Relaxed point defects in Mo2GaC (P63/mmc)

Each is one defect in a periodic cell, named by the atoms that it adds and removes. Nearby atoms may have rearranged, and its site needn't be the most stable one. Unless it was free, the lattice is the bulk crystal's, which may come from another functional.

One interstitial Co atom (C18CoGa18Mo36), relaxed in r2SCAN with the lattice free:
73
Lattice="4.604 7.9744 0 4.604 -7.9744 0 0 0 -13.0958" pbc="T T T"
C 0.002 -0.001 -13.073
C 4.606 2.657 -12.954
Mo 4.606 -4.418 -11.951
Mo 3.082 -1.78 -11.951
Mo 6.129 -1.78 -11.951
Mo 4.606 0.846 -11.884
Mo 1.529 0.881 -11.929
Mo 7.682 0.881 -11.929
Mo 3.037 3.562 -11.884
Mo 6.174 3.562 -11.884
Mo 4.606 6.21 -11.929
Ga 4.606 -6.181 -9.829
Ga 3.117 -3.519 -9.829
Ga 6.094 -3.519 -9.829
Ga 1.555 -0.898 -9.829
Ga 4.606 -0.941 -9.829
Ga 7.656 -0.898 -9.829
Ga 3.047 1.757 -9.829
Ga 6.165 1.757 -9.829
Ga 4.606 4.457 -9.829
Mo 4.606 0.846 -7.774
Mo 3.037 3.562 -7.774
Mo 6.174 3.562 -7.774
Mo 4.606 -4.418 -7.707
Mo 3.082 -1.78 -7.707
Mo 6.129 -1.78 -7.707
Mo 1.529 0.881 -7.729
Mo 7.682 0.881 -7.729
Mo 4.606 6.21 -7.729
C 4.606 2.657 -6.704
C 3.093 -5.326 -6.562
C 6.118 -5.326 -6.562
C 1.54 -2.636 -6.562
C 7.671 -2.636 -6.562
C 0.002 -0.001 -6.585
C 3.052 -0.016 -6.562
C 6.159 -0.016 -6.562
C 4.606 -2.659 -6.519
Mo 3.107 1.792 -5.492
Mo 6.104 1.792 -5.492
Mo 4.606 4.388 -5.492
Mo 4.606 -6.242 -5.387
Mo 3.051 -3.557 -5.399
Mo 6.16 -3.557 -5.399
Mo 1.503 -0.868 -5.387
Mo 4.606 -0.864 -5.399
Mo 7.708 -0.868 -5.387
Ga 4.606 -4.415 -3.281
Ga 3.085 -1.782 -3.281
Ga 6.126 -1.782 -3.281
Co 0.002 -0.001 -3.281
Ga 4.606 0.914 -3.281
Ga 1.906 1.098 -3.281
Ga 7.305 1.098 -3.281
Ga 3.096 3.528 -3.281
Ga 6.115 3.528 -3.281
Ga 4.606 5.774 -3.281
Mo 4.606 -6.242 -1.176
Mo 3.051 -3.557 -1.164
Mo 6.16 -3.557 -1.164
Mo 1.503 -0.868 -1.176
Mo 4.606 -0.864 -1.164
Mo 7.708 -0.868 -1.176
Mo 3.107 1.792 -1.071
Mo 6.104 1.792 -1.071
Mo 4.606 4.388 -1.071
C 3.093 -5.326 -0.001
C 6.118 -5.326 -0.001
C 4.606 -2.659 -0.043
C 1.54 -2.636 -0.001
C 7.671 -2.636 -0.001
C 3.052 -0.016 -0.001
C 6.159 -0.016 -0.001
